Relaxed crystal structures

Na5In2Te6 (Cmc21), relaxed in r2SCAN+rVV10:
{"group": "Cmc2_1", "cell": {"a": 9.017, "b": 15.246, "c": 23.377}, "sites": [["Na", "8b", 0.1929, 0.1248, 0], ["Na", "8b", 0.2366, 0.4249, 0.0883], ["Na", "8b", 0.2409, 0.1753, 0.4115], ["Na", "8b", 0.244, 0.2457, 0.748], ["Na", "8b", 0.2471, 0.0046, 0.2516], ["In", "4a", 0, 0.0109, 0.8801], ["In", "4a", 0, 0.237, 0.1216], ["In", "4a", 0, 0.2805, 0.6173], ["In", "4a", 0, 0.4677, 0.3795], ["Te", "4a", 0, 0.0467, 0.4937], ["Te", "4a", 0, 0.1331, 0.3093], ["Te", "4a", 0, 0.1259, 0.6767], ["Te", "4a", 0, 0.2793, 0.4958], ["Te", "4a", 0, 0.2958, 0.008], ["Te", "4a", 0, 0.3815, 0.1922], ["Te", "4a", 0, 0.3762, 0.8216], ["Te", "4a", 0, 0.4699, 0.5014], ["Te", "8b", 0.2373, 0.1291, 0.8591], ["Te", "8b", 0.2415, 0.1206, 0.1403]]}

NaTe3 (P-3c1), relaxed in r2SCAN+rVV10:
{"group": "P-3c1", "cell": {"a": 8.992, "c": 21.924}, "sites": [["Na", "4c", 0, 0, 0.1237], ["Na", "4d", "1/3", "2/3", 0.0408], ["Na", "4d", "1/3", "2/3", 0.2922], ["Te", "12g", 0.3299, 0.1599, 0.0407], ["Te", "12g", 0.482, 1.0071, 0.1221], ["Te", "12g", 0.202, 0.8656, 0.2069]]}

NaTe4 (P-1), relaxed in r2SCAN+rVV10:
{"group": "P-1", "cell": {"a": 6.717, "b": 8.003, "c": 6.109, "alpha": 85.91, "beta": 85.15, "gamma": 83.42}, "sites": [["Na", "2i", 0.8224, 0.3779, 0.235], ["Te", "2i", 0.2068, 0.5952, 0.2662], ["Te", "2i", 0.5821, 0.7774, 0.2088], ["Te", "2i", 0.9448, 0.9693, 0.2189], ["Te", "2i", 0.3763, 0.2533, 0.2855]]}

Na2Te7 (R-3), relaxed in r2SCAN+rVV10:
{"group": "R-3", "cell": {"a": 8.493, "c": 15.044}, "sites": [["Na", "6c", 0, 0, 0.3634], ["Te", "3a", 0, 0, 0], ["Te", "18f", 0.0003, 0.3941, 0.4298]]}

Na2Te (Fm-3m), relaxed in r2SCANh:
{"group": "Fm-3m", "cell": {"a": 7.279}, "sites": [["Na", "8c", 0.25, 0.25, 0.25], ["Te", "4a", 0, 0, 0]]}

NaTe3 (P-3c1), relaxed in r2SCAN:
{"group": "P-3c1", "cell": {"a": 9.114, "c": 22.094}, "sites": [["Na", "4c", 0, 0, 0.123], ["Na", "4d", "1/3", "2/3", 0.0403], ["Na", "4d", "1/3", "2/3", 0.2925], ["Te", "12g", 0.3288, 0.1591, 0.0404], ["Te", "12g", 0.4794, 0.0088, 0.1215], ["Te", "12g", 0.2071, 0.87, 0.2066]]}
